Relaxed structures from a DFT study of an adlayer of tmeda on Al/Co-terminated CoAl(110)

They can include metastable forms and reference structures, such as a clean host or a free molecule. Learned potentials proposed many of the starting structures, and made any amorphous part.

A slab (Al56C12Co56H32N4), relaxed in rev-vdW-DF2 with the first 56 atoms held:
160
Lattice="13.9062 0 0 -4.6354 11.472 0 0 0 25" pbc="T T F"
Al 0 0 6
Al 6.953 0 6
Co 4.635 0.819 6
Co 11.589 0.819 6
Al 2.318 1.639 6
Al 9.271 1.639 6
Co 0 2.458 6
Co 6.953 2.458 6
Al 4.635 3.278 6
Al 11.589 3.278 6
Co 2.318 4.097 6
Co 9.271 4.097 6
Al 0 4.917 6
Al 6.953 4.917 6
Co -2.318 5.736 6
Co 4.635 5.736 6
Al 2.318 6.555 6
Al 9.271 6.555 6
Co 0 7.375 6
Co 6.953 7.375 6
Al -2.318 8.194 6
Al 4.635 8.194 6
Co 2.318 9.014 6
Co 9.271 9.014 6
Al 0 9.833 6
Al 6.953 9.833 6
Co -2.318 10.653 6
Co 4.635 10.653 6
Al 3.477 0 8.007
Al 10.43 0 8.007
Co 1.159 0.819 8.007
Co 8.112 0.819 8.007
Al 5.794 1.639 8.007
Al 12.747 1.639 8.007
Co 3.477 2.458 8.007
Co 10.43 2.458 8.007
Al 1.159 3.278 8.007
Al 8.112 3.278 8.007
Co -1.159 4.097 8.007
Co 5.794 4.097 8.007
Al 3.477 4.917 8.007
Al 10.43 4.917 8.007
Co 1.159 5.736 8.007
Co 8.112 5.736 8.007
Al -1.159 6.555 8.007
Al 5.794 6.555 8.007
Co 3.477 7.375 8.007
Co 10.43 7.375 8.007
Al 1.159 8.194 8.007
Al 8.112 8.194 8.007
Co -1.159 9.014 8.007
Co 5.794 9.014 8.007
Al -3.477 9.833 8.007
Al 3.477 9.833 8.007
Co 1.159 10.653 8.007
Co 8.112 10.653 8.007
Al 0.005 0.001 10.016
Al 6.958 0.001 10.016
Co 4.638 0.823 9.989
Co 11.591 0.823 9.99
Al 2.319 1.638 10.011
Al 9.272 1.638 10.011
Co 0 2.458 9.988
Co 6.953 2.458 9.988
Al 4.634 3.279 10.011
Al 11.587 3.279 10.011
Co 2.315 4.094 9.99
Co 9.268 4.094 9.99
Al -0.005 4.916 10.016
Al 6.948 4.916 10.016
Co -2.31 5.742 10.008
Co 4.643 5.742 10.008
Al 2.314 6.555 10
Al 9.267 6.555 10
Co -0.013 7.363 10.002
Co 6.94 7.363 10.002
Al -2.318 8.195 10.018
Al 4.635 8.195 10.018
Co 2.331 9.026 10.002
Co 9.284 9.026 10.002
Al 0.004 9.834 10
Al 6.957 9.834 10
Co -2.325 10.648 10.008
Co 4.628 10.648 10.008
Co 1.165 0.819 11.932
Co 8.118 0.819 11.932
Co 3.476 2.459 11.939
Co 10.429 2.459 11.939
Co -1.165 4.099 11.932
Co 5.788 4.099 11.932
Co 1.146 5.739 11.929
Co 8.099 5.739 11.928
Co 3.466 7.374 11.917
Co 10.419 7.375 11.917
Co -1.149 9.015 11.917
Co 5.804 9.015 11.917
Co 1.171 10.651 11.928
Co 8.124 10.651 11.928
Al 3.488 0.002 12.096
Al 10.441 0.002 12.096
Al 5.798 1.64 12.121
Al 12.751 1.64 12.121
Al 1.155 3.278 12.121
Al 8.108 3.278 12.121
Al 3.465 4.916 12.096
Al 10.418 4.916 12.096
Al 1.159 8.195 12.05
Al 8.112 8.195 12.05
Al -1.183 6.545 12.357
Al 5.771 6.545 12.357
Al -3.453 9.845 12.357
Al 3.499 9.845 12.357
H 3.393 7.697 14.305
H 10.344 7.7 14.306
H -1.075 8.694 14.305
H 5.877 8.698 14.303
N -1.211 6.661 14.74
N 5.747 6.665 14.739
H 0.851 7.133 14.73
H 7.807 7.144 14.729
H 1.463 9.251 14.728
H 8.418 9.261 14.73
N -3.425 9.733 14.739
N 3.524 9.731 14.738
H 0.479 5.402 14.849
H 7.441 5.413 14.846
H 1.829 10.983 14.843
H 8.791 10.992 14.848
H 1.744 0.265 15.041
H 8.688 0.265 15.04
H -1.746 4.657 15.044
H 5.219 4.659 15.044
H 3.837 5.766 15.001
H 10.782 5.769 15
H -1.512 10.626 14.998
H 5.434 10.629 14.999
C -1.568 8.061 15.077
C 5.386 8.064 15.075
C -3.068 8.333 15.077
C 3.885 8.332 15.076
C 0.169 6.402 15.186
C 7.128 6.411 15.184
C 2.143 9.985 15.183
C 9.101 9.992 15.186
C -2.092 5.653 15.355
C 4.87 5.655 15.355
C -2.545 10.741 15.353
C 4.401 10.742 15.353
H 3.45 8.065 16.061
H 10.402 8.067 16.062
H -1.132 8.328 16.062
H 5.822 8.333 16.06
H 0.24 6.47 16.291
H 7.199 6.479 16.289
H 2.072 9.919 16.288
H 9.031 9.924 16.291
H -2.068 5.722 16.461
H 4.895 5.723 16.461
H -2.568 10.674 16.459
H 4.376 10.674 16.459

A slab (Al56C12Co56H32N4), relaxed in rev-vdW-DF2 with the first 56 atoms held:
160
Lattice="13.9062 0 0 -4.6354 11.472 0 0 0 25" pbc="T T F"
Al 0 0 6
Al 6.953 0 6
Co 4.635 0.819 6
Co 11.589 0.819 6
Al 2.318 1.639 6
Al 9.271 1.639 6
Co 0 2.458 6
Co 6.953 2.458 6
Al 4.635 3.278 6
Al 11.589 3.278 6
Co 2.318 4.097 6
Co 9.271 4.097 6
Al 0 4.917 6
Al 6.953 4.917 6
Co -2.318 5.736 6
Co 4.635 5.736 6
Al 2.318 6.555 6
Al 9.271 6.555 6
Co 0 7.375 6
Co 6.953 7.375 6
Al -2.318 8.194 6
Al 4.635 8.194 6
Co 2.318 9.014 6
Co 9.271 9.014 6
Al 0 9.833 6
Al 6.953 9.833 6
Co -2.318 10.653 6
Co 4.635 10.653 6
Al 3.477 0 8.007
Al 10.43 0 8.007
Co 1.159 0.819 8.007
Co 8.112 0.819 8.007
Al 5.794 1.639 8.007
Al 12.747 1.639 8.007
Co 3.477 2.458 8.007
Co 10.43 2.458 8.007
Al 1.159 3.278 8.007
Al 8.112 3.278 8.007
Co -1.159 4.097 8.007
Co 5.794 4.097 8.007
Al 3.477 4.917 8.007
Al 10.43 4.917 8.007
Co 1.159 5.736 8.007
Co 8.112 5.736 8.007
Al -1.159 6.555 8.007
Al 5.794 6.555 8.007
Co 3.477 7.375 8.007
Co 10.43 7.375 8.007
Al 1.159 8.194 8.007
Al 8.112 8.194 8.007
Co -1.159 9.014 8.007
Co 5.794 9.014 8.007
Al -3.477 9.833 8.007
Al 3.477 9.833 8.007
Co 1.159 10.653 8.007
Co 8.112 10.653 8.007
Al 6.959 0.009 10.004
Co 4.639 0.825 9.973
Co 11.588 0.81 9.979
Al 9.265 1.637 10.013
Co 0.012 2.443 10.002
Co 6.961 2.466 10.002
Al 4.639 3.283 9.997
Al 11.582 3.279 10.008
Co 2.317 4.093 9.985
Co 9.26 4.084 10.004
Al 0 4.917 10.01
Al 6.953 4.917 10.024
Co -2.317 5.74 9.985
Co 4.647 5.75 10.004
Al 2.324 6.555 10.008
Al 9.267 6.55 9.997
Co -0.012 7.39 10.002
Co 6.945 7.367 10.002
Al 4.641 8.196 10.013
Co 2.319 9.023 9.979
Co 9.267 9.009 9.973
Al 6.947 9.825 10.004
Co -2.318 10.653 10.012
Co 4.635 10.653 9.98
Al 0.006 0.005 10.054
Al 2.308 1.637 10.059
Al -2.308 8.197 10.059
Al -0.006 9.828 10.054
Co 8.109 0.828 11.934
Co 10.404 2.449 11.927
Co 3.517 2.494 11.94
Co -1.149 4.09 11.934
Co 5.781 4.097 11.922
Co 1.149 5.743 11.934
Co 8.125 5.736 11.922
Co 10.389 7.339 11.94
Co 3.502 7.384 11.927
Co 5.797 9.005 11.934
Co 8.066 10.629 11.933
Co 1.205 10.677 11.933
Al 3.519 0.04 12.001
Al 12.713 1.643 12.034
Al 1.193 8.19 12.034
Al -3.519 9.793 12.001
Al 5.812 1.652 12.112
Al 1.168 3.295 12.08
Al 3.474 4.935 12.079
Al 10.433 4.898 12.079
Al -1.168 6.538 12.08
Al 8.094 8.181 12.112
Al 3.5 9.841 12.119
Al 5.771 11.464 12.119
Co 1.163 0.796 12.17
Co -1.163 9.037 12.17
Al 8.091 3.278 12.382
Al 5.816 6.555 12.382
H 5.73 4.353 14.338
H 8.177 5.48 14.337
H -3.62 10.027 14.393
H -1.016 11.279 14.393
H 13.011 0.007 14.523
N 1.129 0.647 14.462
N -1.129 9.186 14.462
H 0.895 9.826 14.523
H -0.66 1.78 14.629
H 0.66 8.053 14.629
H 2.947 1.747 14.693
N 8.136 3.44 14.747
N 5.771 6.393 14.747
H -2.947 8.087 14.693
H 9.926 2.318 14.775
H 10.155 4.083 14.766
H 3.752 5.751 14.766
H 3.981 7.516 14.775
C -0.265 0.804 14.946
H 1.46 2.689 14.88
H -1.46 7.145 14.88
C 0.264 9.029 14.946
H 6.284 2.438 15.043
H 7.622 7.395 15.043
C -1.565 10.521 14.976
C -3.071 10.784 14.976
H 7.728 1.41 15.067
C 1.927 1.72 15.102
C 7.709 4.818 15.098
C 6.198 5.015 15.098
C -1.928 8.113 15.102
H 6.179 8.424 15.067
C 9.537 3.269 15.171
C 4.369 6.565 15.171
C 7.328 2.385 15.381
C 6.579 7.448 15.381
H -1.199 10.61 16.02
H -3.437 10.695 16.02
H -0.289 0.75 16.054
H 5.777 4.742 16.087
H 8.13 5.092 16.087
H 0.289 9.083 16.054
H 1.953 1.578 16.202
H -1.954 8.256 16.202
H 9.608 3.277 16.277
H 4.299 6.557 16.277
H 7.367 2.462 16.486
H 6.54 7.371 16.486

A slab (Al56C18Co56H48N6), relaxed in rev-vdW-DF2 with the first 56 atoms held:
184
Lattice="13.9062 0 0 -4.6354 11.472 0 0 0 25" pbc="T T F"
Al 0 0 6
Al 6.953 0 6
Co 4.635 0.819 6
Co 11.589 0.819 6
Al 2.318 1.639 6
Al 9.271 1.639 6
Co 0 2.458 6
Co 6.953 2.458 6
Al 4.635 3.278 6
Al 11.589 3.278 6
Co 2.318 4.097 6
Co 9.271 4.097 6
Al 0 4.917 6
Al 6.953 4.917 6
Co -2.318 5.736 6
Co 4.635 5.736 6
Al 2.318 6.555 6
Al 9.271 6.555 6
Co 0 7.375 6
Co 6.953 7.375 6
Al -2.318 8.194 6
Al 4.635 8.194 6
Co 2.318 9.014 6
Co 9.271 9.014 6
Al 0 9.833 6
Al 6.953 9.833 6
Co -2.318 10.653 6
Co 4.635 10.653 6
Al 3.477 0 8.007
Al 10.43 0 8.007
Co 1.159 0.819 8.007
Co 8.112 0.819 8.007
Al 5.794 1.639 8.007
Al 12.747 1.639 8.007
Co 3.477 2.458 8.007
Co 10.43 2.458 8.007
Al 1.159 3.278 8.007
Al 8.112 3.278 8.007
Co -1.159 4.097 8.007
Co 5.794 4.097 8.007
Al 3.477 4.917 8.007
Al 10.43 4.917 8.007
Co 1.159 5.736 8.007
Co 8.112 5.736 8.007
Al -1.159 6.555 8.007
Al 5.794 6.555 8.007
Co 3.477 7.375 8.007
Co 10.43 7.375 8.007
Al 1.159 8.194 8.007
Al 8.112 8.194 8.007
Co -1.159 9.014 8.007
Co 5.794 9.014 8.007
Al -3.477 9.833 8.007
Al 3.477 9.833 8.007
Co 1.159 10.653 8.007
Co 8.112 10.653 8.007
Al 0.01 0.01 10.047
Co 4.62 0.828 9.998
Co 11.59 0.813 9.969
Al 9.272 1.642 10.002
Co 0.021 2.446 9.998
Co 6.955 2.462 9.971
Al 4.627 3.268 10.046
Al 11.584 3.287 10.012
Co 2.329 4.074 10
Co 9.281 4.104 10.004
Al -0.003 4.922 10.012
Al 6.961 4.92 9.999
Co 4.638 5.734 9.981
Co 11.576 5.731 10.013
Al 2.315 6.558 10.014
Al 9.274 6.552 10.016
Co 0.001 7.374 9.995
Co 6.949 7.382 9.978
Al -2.316 8.184 10.013
Al 4.636 8.199 10.02
Co 2.32 9.011 9.993
Co 9.265 9.017 9.977
Al 0.001 9.827 10.01
Al 6.944 9.83 10.015
Co -2.328 10.674 9.995
Co 4.637 10.653 9.992
Al 2.322 11.466 10.009
Al 2.321 1.639 10.125
Co 8.133 0.819 11.934
Co 10.414 2.47 11.926
Co -1.169 4.111 11.931
Co 5.828 4.119 11.922
Co 1.154 5.736 11.944
Co 8.117 5.73 11.925
Co 3.477 7.382 11.945
Co 10.424 7.352 11.948
Co -1.155 9.012 11.939
Co 1.151 10.646 11.934
Co 8.088 10.634 11.934
Al 5.856 1.623 12.006
Al 12.698 1.658 12.003
Al 3.467 4.947 12.034
Co 5.786 9.019 11.973
Al -3.466 9.794 12.014
Al 10.428 0.013 12.096
Al 1.157 3.302 12.072
Al 8.121 3.277 12.087
Al -1.161 6.55 12.121
Al 5.811 6.562 12.079
Al 1.155 8.193 12.122
Al 8.104 8.175 12.08
Al 3.462 9.844 12.116
Al -1.159 11.448 12.063
Co 1.098 0.813 12.199
Co 3.564 2.467 12.195
Al 10.418 4.911 12.443
H 8.639 10.693 14.244
H 5.396 4.052 14.266
H 10.427 7.599 14.289
N 0.819 0.752 14.43
H 3.793 7.168 14.421
N 3.973 2.482 14.454
H 4.765 0.487 14.643
H 12.747 1.455 14.612
H 5.967 1.784 14.619
H 10.483 2.707 14.646
H -3.606 10.107 14.609
H 2.801 0.172 14.731
H 0.058 2.744 14.659
H 3.721 4.587 14.681
H 1.999 3.058 14.789
C 4.486 3.817 14.848
N 10.268 4.803 14.828
H 8.272 5.54 14.784
C -4.343 10.894 14.815
H 11.992 3.619 14.907
H 8.432 3.78 14.92
H -1.364 8.633 14.873
C 4.965 1.511 14.982
C -0.158 1.718 14.982
H 1.458 7.147 14.963
H -1.895 5.921 15.095
H 6.348 11.11 15.084
C 2.104 0.902 15.165
C 2.695 2.31 15.192
C 10.937 3.546 15.199
H 4.574 11.142 15.21
C 8.858 4.736 15.254
H 7.53 9.102 15.252
N 5.444 9.229 15.319
C 10.346 7.287 15.357
H 6.716 7.543 15.42
C 10.988 5.907 15.51
C 4.034 7.171 15.506
H 4.964 6.59 15.623
H 9.272 7.245 15.593
H 3.391 9.232 15.635
C 5.485 10.657 15.596
C 6.685 8.595 15.736
H 4.731 3.818 15.932
C 4.263 8.626 15.935
H 9.348 10.869 15.903
C 1.656 6.995 16.035
C -1.56 8.563 15.957
H 4.971 1.549 16.09
H -0.164 1.662 16.09
H 1.918 0.584 16.213
N 2.986 6.447 16.213
N -2.975 8.327 16.192
H 2.885 2.586 16.251
H 10.859 3.368 16.292
H 8.779 4.797 16.359
H 0.912 6.276 16.418
H -0.906 7.772 16.379
H -1.263 9.518 16.425
H 11.068 5.652 16.589
H 1.494 7.961 16.567
H 5.57 10.869 16.688
H 6.828 8.643 16.843
H 4.339 8.691 17.049
C 3.289 6.146 17.599
C -3.304 8.232 17.6
H 4.295 5.706 17.674
H 9.514 8.11 17.722
H 2.561 5.412 17.982
H -2.801 7.392 18.131
H -3.004 9.163 18.109
H 3.253 7.031 18.274

A slab (Al56C18Co56H48N6), relaxed in rev-vdW-DF2 with the first 56 atoms held:
184
Lattice="13.9062 0 0 -4.6354 11.472 0 0 0 25" pbc="T T F"
Al 0 0 6
Al 6.953 0 6
Co 4.635 0.819 6
Co 11.589 0.819 6
Al 2.318 1.639 6
Al 9.271 1.639 6
Co 0 2.458 6
Co 6.953 2.458 6
Al 4.635 3.278 6
Al 11.589 3.278 6
Co 2.318 4.097 6
Co 9.271 4.097 6
Al 0 4.917 6
Al 6.953 4.917 6
Co -2.318 5.736 6
Co 4.635 5.736 6
Al 2.318 6.555 6
Al 9.271 6.555 6
Co 0 7.375 6
Co 6.953 7.375 6
Al -2.318 8.194 6
Al 4.635 8.194 6
Co 2.318 9.014 6
Co 9.271 9.014 6
Al 0 9.833 6
Al 6.953 9.833 6
Co -2.318 10.653 6
Co 4.635 10.653 6
Al 3.477 0 8.007
Al 10.43 0 8.007
Co 1.159 0.819 8.007
Co 8.112 0.819 8.007
Al 5.794 1.639 8.007
Al 12.747 1.639 8.007
Co 3.477 2.458 8.007
Co 10.43 2.458 8.007
Al 1.159 3.278 8.007
Al 8.112 3.278 8.007
Co -1.159 4.097 8.007
Co 5.794 4.097 8.007
Al 3.477 4.917 8.007
Al 10.43 4.917 8.007
Co 1.159 5.736 8.007
Co 8.112 5.736 8.007
Al -1.159 6.555 8.007
Al 5.794 6.555 8.007
Co 3.477 7.375 8.007
Co 10.43 7.375 8.007
Al 1.159 8.194 8.007
Al 8.112 8.194 8.007
Co -1.159 9.014 8.007
Co 5.794 9.014 8.007
Al -3.477 9.833 8.007
Al 3.477 9.833 8.007
Co 1.159 10.653 8.007
Co 8.112 10.653 8.007
Co 4.638 0.819 9.986
Co 11.576 0.835 9.999
Al 2.319 1.645 10.009
Co -0.005 2.461 9.986
Co 6.956 2.453 9.988
Al 4.63 3.279 10.017
Co 2.325 4.103 10.009
Co 9.278 4.081 9.995
Al 0.005 4.917 10.005
Al 6.947 4.923 10.007
Co -2.313 5.732 9.982
Co 4.62 5.724 10.011
Al 2.317 6.55 10.016
Al 9.27 6.563 10.016
Co -0.001 7.379 9.982
Co 6.968 7.384 10.006
Al -2.317 8.199 10.011
Al 4.641 8.188 10.004
Co 2.319 9.013 9.986
Co 9.263 9.006 10.012
Al 0.002 9.835 10.012
Al 6.956 9.826 10.009
Co -2.312 10.659 9.988
Co 4.629 10.657 9.982
Al -4.632 11.469 10.006
Al 2.315 11.47 10.016
Al 9.278 1.645 10.057
Al 11.576 3.269 10.061
Co 1.168 0.819 11.931
Co 3.468 2.473 11.939
Co -1.132 4.12 11.94
Co 5.771 4.108 11.934
Co 1.161 5.727 11.931
Co 8.115 5.747 11.932
Co 3.485 7.356 11.924
Co 10.431 7.389 11.939
Co -1.15 9.024 11.938
Co 5.814 8.999 11.928
Co 1.157 10.648 11.942
Co 8.111 10.639 11.921
Co 8.095 0.804 11.958
Al 10.424 4.941 12.036
Al 5.795 11.433 12.044
Al 3.481 0.009 12.114
Al 5.774 1.649 12.106
Al 12.773 1.633 12.058
Al 1.161 3.279 12.113
Al 8.077 3.303 12.055
Al -1.144 6.568 12.098
Al 5.809 6.551 12.069
Al 1.162 8.186 12.103
Al -3.472 9.843 12.083
Al 3.483 9.806 12.095
Co 10.412 2.445 12.179
Al 3.455 4.91 12.458
Al 8.129 8.185 12.451
H 8.225 0.873 14.092
H 10.727 7.655 14.293
N 10.425 2.467 14.519
H 12.15 3.71 14.48
H 4.15 7.079 14.485
H 2.745 2.51 14.562
H 6.042 8.695 14.641
H 7.795 10.35 14.598
H 1.578 11.228 14.557
H 10.735 0.369 14.739
H 12.216 1.366 14.742
H 8.521 3.364 14.706
H 10.593 4.575 14.653
H -1.385 8.982 14.664
H 1.536 0.532 14.845
N 3.49 5.081 14.779
H 5.596 5.06 14.766
H 2.419 6.9 14.831
N 8.11 8.291 14.805
H 1.425 4.727 14.87
H 6.462 6.985 14.941
H 4.868 3.475 15.007
C 11.156 3.68 14.953
H 8.728 6.317 15.021
H 9.484 9.89 14.965
C 8.259 1.263 15.143
C 11.17 1.318 15.079
C 3.417 6.523 15.091
C 9.085 2.54 15.179
C 6.717 8.023 15.196
C 8.435 9.674 15.185
C 4.77 4.536 15.269
C 2.326 4.44 15.444
C 10.479 7.483 15.364
C 2.405 2.923 15.534
C 8.973 7.289 15.486
C 6.16 0.206 15.563
N 6.883 1.472 15.581
H 10.957 6.509 15.633
C -1.443 8.756 15.743
H 5.099 0.38 15.804
H 8.745 0.465 15.754
C 1.222 0.883 15.842
N 1.107 2.333 15.839
H -0.816 7.851 15.933
H 0.246 0.439 16.079
H 11.268 3.684 16.058
N -2.83 8.564 16.144
H 11.148 1.352 16.188
H 9.265 2.824 16.236
H 3.611 6.693 16.169
H 3.159 2.618 16.302
H 6.583 8.173 16.287
H -1.007 9.601 16.299
H 8.262 9.833 16.27
H 1.941 10.946 16.296
H 4.859 4.668 16.366
H 2.234 4.875 16.46
H 1.959 0.515 16.596
H 8.671 7.229 16.552
C 6.784 2.094 16.895
H 7.179 3.119 16.88
H 0.323 3.886 17.041
C 0.547 2.812 17.093
H 5.724 2.146 17.185
H -0.395 2.281 17.293
C -2.927 8.347 17.577
H 7.325 1.518 17.682
H -2.421 7.405 17.897
H 9.93 8.297 17.899
H 1.23 2.637 17.96
H -2.452 9.186 18.106

A slab (Al56C18Co56H48N6), relaxed in rev-vdW-DF2 with the first 56 atoms held:
184
Lattice="13.9062 0 0 -4.6354 11.472 0 0 0 25" pbc="T T F"
Al 0 0 6
Al 6.953 0 6
Co 4.635 0.819 6
Co 11.589 0.819 6
Al 2.318 1.639 6
Al 9.271 1.639 6
Co 0 2.458 6
Co 6.953 2.458 6
Al 4.635 3.278 6
Al 11.589 3.278 6
Co 2.318 4.097 6
Co 9.271 4.097 6
Al 0 4.917 6
Al 6.953 4.917 6
Co -2.318 5.736 6
Co 4.635 5.736 6
Al 2.318 6.555 6
Al 9.271 6.555 6
Co 0 7.375 6
Co 6.953 7.375 6
Al -2.318 8.194 6
Al 4.635 8.194 6
Co 2.318 9.014 6
Co 9.271 9.014 6
Al 0 9.833 6
Al 6.953 9.833 6
Co -2.318 10.653 6
Co 4.635 10.653 6
Al 3.477 0 8.007
Al 10.43 0 8.007
Co 1.159 0.819 8.007
Co 8.112 0.819 8.007
Al 5.794 1.639 8.007
Al 12.747 1.639 8.007
Co 3.477 2.458 8.007
Co 10.43 2.458 8.007
Al 1.159 3.278 8.007
Al 8.112 3.278 8.007
Co -1.159 4.097 8.007
Co 5.794 4.097 8.007
Al 3.477 4.917 8.007
Al 10.43 4.917 8.007
Co 1.159 5.736 8.007
Co 8.112 5.736 8.007
Al -1.159 6.555 8.007
Al 5.794 6.555 8.007
Co 3.477 7.375 8.007
Co 10.43 7.375 8.007
Al 1.159 8.194 8.007
Al 8.112 8.194 8.007
Co -1.159 9.014 8.007
Co 5.794 9.014 8.007
Al -3.477 9.833 8.007
Al 3.477 9.833 8.007
Co 1.159 10.653 8.007
Co 8.112 10.653 8.007
Al 6.964 0.007 10.048
Co 4.636 0.817 9.977
Co 11.569 0.835 10.001
Al 2.32 1.645 10.008
Co 6.972 2.444 10.003
Co -0.002 2.46 9.974
Al 4.631 3.285 10.018
Al 11.577 3.269 10.049
Co 2.327 4.101 10.011
Co 9.276 4.073 9.998
Al 0.004 4.916 9.995
Al 6.947 4.923 10.014
Co -2.315 5.735 9.972
Co 4.624 5.726 10.009
Al 2.32 6.549 10.009
Al 9.264 6.563 10.017
Co -0.002 7.377 9.973
Co 6.965 7.381 10.012
Al -2.32 8.201 10.004
Al 4.646 8.184 10.004
Co 2.316 9.015 9.969
Co 9.262 9.008 10.01
Al -0.004 9.832 10
Al 6.957 9.827 10.014
Co -2.313 10.66 9.983
Co 4.628 10.674 9.995
Al -4.634 11.467 10.004
Al 9.269 1.639 10.134
Co 1.171 0.82 11.93
Co 3.465 2.469 11.948
Co -1.13 4.128 11.923
Co 5.779 4.108 11.942
Co 1.146 5.726 11.915
Co 8.104 5.748 11.943
Co 3.48 7.35 11.921
Co 10.433 7.398 11.93
Co -1.154 9.021 11.931
Co 5.819 9.004 11.936
Co 1.129 10.625 11.924
Co 8.111 10.64 11.927
Al 12.795 1.627 12.028
Al 5.753 1.65 12.023
Al 10.419 4.963 12.008
Al 3.492 9.774 12.009
Al 1.154 3.277 12.093
Al 8.097 3.301 12.081
Al -1.153 6.573 12.08
Al 5.793 6.553 12.11
Al 1.158 8.177 12.07
Al -3.474 9.847 12.081
Al 5.802 11.45 12.066
Al -1.163 11.47 12.105
Co 8.044 0.776 12.204
Co 10.495 2.486 12.205
Al 3.449 4.917 12.402
Al 8.138 8.19 12.438
H 3.561 2.316 14.241
H -3.071 7.796 14.311
H 12.02 4.358 14.396
H 1.882 10.337 14.395
N 7.793 0.561 14.491
N 10.759 2.653 14.493
H 10.274 4.716 14.577
H -1.305 9.15 14.615
H 3.623 9.955 14.593
H 9.84 0.238 14.698
H 1.608 0.88 14.681
H 5.742 0.998 14.724
H 12.811 2.196 14.695
H 6.786 2.44 14.721
H 8.712 2.97 14.712
H 1.149 5.819 14.659
H 2.455 7.024 14.699
H 6.115 8.561 14.719
H 7.716 10.332 14.688
H 11.751 0.777 14.752
C 11.086 4.042 14.886
N 3.093 5.02 14.888
N 8.205 8.318 14.881
C 2.817 10.644 14.888
H 1.607 3.563 14.998
H 6.674 6.889 14.998
H 9.449 10.027 14.986
C 6.71 1.398 15.059
C 11.845 1.822 15.063
H 5.189 4.765 15.129
C 2.105 6.081 15.142
H 4.601 6.438 15.113
H 8.914 6.386 15.123
C 9.075 0.867 15.175
C 9.48 2.337 15.18
C 3.503 2.568 15.328
C 6.841 7.941 15.27
C 8.434 9.719 15.254
C 10.625 7.627 15.387
C 2.576 3.772 15.487
C 4.378 5.424 15.469
H 4.522 2.833 15.646
C 9.133 7.377 15.557
H 11.149 6.675 15.655
C -1.329 8.964 15.703
C 1.769 0.901 15.773
H -0.669 8.087 15.912
H 11.203 4.106 15.989
H 2.688 10.589 15.99
N 3.116 1.37 16.062
N -2.7 8.736 16.142
H 8.983 0.526 16.228
H 6.738 1.356 16.168
H 0.974 1.538 16.23
H 11.836 1.888 16.171
H 9.577 2.67 16.235
H 1.946 6.212 16.233
H -0.911 9.849 16.208
H -2.99 11.348 16.155
H 8.288 9.872 16.344
H 6.692 8.067 16.363
H 2.368 3.956 16.565
H 4.337 5.432 16.579
H 8.864 7.325 16.633
C 3.381 1.435 17.487
C -2.748 8.523 17.579
H 4.426 1.737 17.661
H 3.233 0.438 17.931
H -2.204 7.598 17.886
H 10.122 8.445 17.935
H 2.72 2.143 18.039
H -2.279 9.377 18.091
